Relaxed crystal structures

Li5PS4Cl2 (Amm2), relaxed in r2SCAN:
{"group": "Amm2", "cell": {"a": 7.18, "b": 10.399, "c": 5.969}, "sites": [["Li", "2a", 0, 0, 0], ["Li", "8f", 0.2541, 0.1926, 0.4864], ["P", "2b", 0.5, 0, 0.9431], ["S", "4c", 0.2672, 0, 0.7428], ["S", "4e", 0.5, 0.1601, 0.1453], ["Cl", "4d", 0, 0.1768, 0.2339]]}

LiClO4 (Pnma), relaxed in r2SCAN:
{"group": "Pnma", "cell": {"a": 8.655, "b": 6.774, "c": 4.826}, "sites": [["Li", "4a", 0, 0, 0], ["Cl", "4c", 0.1823, 0.25, 0.4643], ["O", "4c", 0.1302, 0.25, 0.7489], ["O", "4c", 0.3507, 0.25, 0.4543], ["O", "8d", 0.1279, 0.0745, 0.3276]]}

ClF3 (P21/c), relaxed in r2SCAN:
{"group": "P2_1/c", "cell": {"a": 6.145, "b": 4.539, "c": 8.841, "beta": 98.25}, "sites": [["Cl", "4e", 0.2744, 0.3787, 0.1625], ["F", "4e", 0.2244, 0.0983, 0.051], ["F", "4e", 0.558, 0.3041, 0.1609], ["F", "4e", 0.9976, 0.4287, 0.1539]]}

ClF5 (Cmc21), relaxed in r2SCAN:
{"group": "Cmc2_1", "cell": {"a": 6.257, "b": 7.197, "c": 7.745}, "sites": [["Cl", "4a", 0, 0.8209, 0.262], ["F", "4a", 0, 0.655, 0.1236], ["F", "4a", 0, 0.6558, 0.4148], ["F", "4a", 0, -0.0339, 0.0875], ["F", "8b", 0.269, 0.8093, 0.2534]]}

ZrCl2 (R3m), relaxed in r2SCAN:
{"group": "R3m", "cell": {"a": 3.405, "c": 20.222}, "sites": [["Zr", "3a", 0, 0, 0], ["Cl", "3a", 0, 0, 0.2487], ["Cl", "3a", 0, 0, 0.4179]]}

KClF4 (I4/mcm), relaxed in r2SCAN:
{"group": "I4/mcm", "cell": {"a": 6.098, "c": 10.745}, "sites": [["K", "4a", 0, 0, 0.25], ["Cl", "4d", 0, 0.5, 0], ["F", "16l", 0.1492, 0.6492, 0.1193]]}

KClF6 (R-3), relaxed in r2SCAN:
{"group": "R-3", "cell": {"a": 7.404, "c": 7.107}, "sites": [["K", "3b", 0, 0, 0.5], ["Cl", "3a", 0, 0, 0], ["F", "18f", 0.1544, 0.2205, 0.1489]]}

ClF6 (Im-3m), relaxed in r2SCAN:
{"group": "Im-3m", "cell": {"a": 5.843}, "sites": [["Cl", "2a", 0, 0, 0], ["F", "12e", 0.2895, 0, 0]]}

ClO2F (P212121), relaxed in r2SCAN:
{"group": "P2_12_12_1", "cell": {"a": 6.332, "b": 8.171, "c": 5.043}, "sites": [["Cl", "4a", 0.9736, 0.1434, 0.2029], ["O", "4a", 0.1425, 0.0881, 0.3668], ["O", "4a", 0.0365, 0.2162, 0.9581], ["F", "4a", 0.8715, 0.9541, 0.089]]}

ClF5 (Pnma), relaxed in r2SCAN:
{"group": "Pnma", "cell": {"a": 9.527, "b": 8.374, "c": 4.643}, "sites": [["Cl", "4c", 0.1161, 0.25, 0.0615], ["F", "4c", 0.2369, 0.25, 0.3034], ["F", "8d", 0.0372, 0.1081, 0.2632], ["F", "8d", 0.2115, 0.1083, 0.895]]}
